Relaxed point defects in Ge3Si13 (P1)

Each is one defect in a periodic cell, named by the atoms that it adds and removes. Nearby atoms may have rearranged, and its site needn't be the most stable one. Unless it was free, the lattice is the bulk crystal's, which may come from another functional.

One interstitial Br atom (BrGe12Si52), relaxed in r2SCAN with the lattice free:
65
Lattice="-3.457 1.0986 9.6635 -5.6879 10.2147 0.0141 -14.8426 -7.9998 19.3831" pbc="T T T"
Ge -5.682 10.195 0.023
Si -2.279 0.995 3.023
Ge -5.76 7.368 3.438
Si -7.971 7.605 4.235
Si -5.719 3.54 4.696
Si -4.786 5.71 4.829
Si -5.739 -0.171 5.916
Si -4.663 1.916 6.069
Si -8.003 8.247 6.512
Si -4.565 -1.72 7.237
Si -7.955 4.524 7.69
Si -6.918 6.633 7.855
Si -4.646 2.666 8.32
Ge -10.221 4.759 8.476
Si -7.989 0.864 8.89
Si -6.872 2.937 9.071
Si -10.274 9.178 9.508
Ge -8.009 -2.902 10.106
Ge -6.855 -0.735 10.271
Si -10.257 5.508 10.755
Si -9.187 7.604 10.867
Si -6.894 3.66 11.341
Si -12.493 5.73 11.483
Si -10.271 1.849 11.968
Si -9.138 3.918 12.104
Si -6.9 0.033 12.557
Si -12.512 2.079 12.701
Ge -10.264 -1.854 13.16
Si -9.144 0.276 13.309
Si -12.35 6.561 13.703
Si -12.609 -1.624 13.946
Si -15.035 4.521 14.095
Si -14.527 6.818 14.425
Br -11.415 -4.724 14.546
Si -12.471 2.761 14.969
Si -11.406 4.885 15.105
Si -15.978 0.985 15.592
Si -14.683 2.952 15.76
Si -12.613 -0.881 16.187
Si -11.409 1.154 16.333
Ge -14.852 7.475 16.728
Si -14.854 -0.599 16.944
Si -11.492 -2.523 17.468
Si -12.72 -4.553 17.555
Si -14.846 3.778 17.943
Ge -14.96 -4.307 18.341
Si -18.246 1.977 18.6
Si -17.088 4.03 18.661
Si -14.848 0.071 19.201
Ge -13.718 2.183 19.348
Ge -18.291 -1.77 19.869
Ge -17.109 0.373 19.981
Si -14.907 -3.571 20.604
Si -13.748 -1.519 20.551
Si -17.032 4.73 20.91
Si -17.177 -3.364 21.302
Si -19.253 4.972 21.645
Si -20.521 2.974 21.695
Si -17.112 1.114 22.268
Si -19.356 1.397 23.002
Si -17.457 -2.489 23.481
Si -17.29 -6.402 24.689
Si -16.946 -4.149 25.122
Si -21.699 2.323 26.028
Ge -19.496 -1.586 26.497
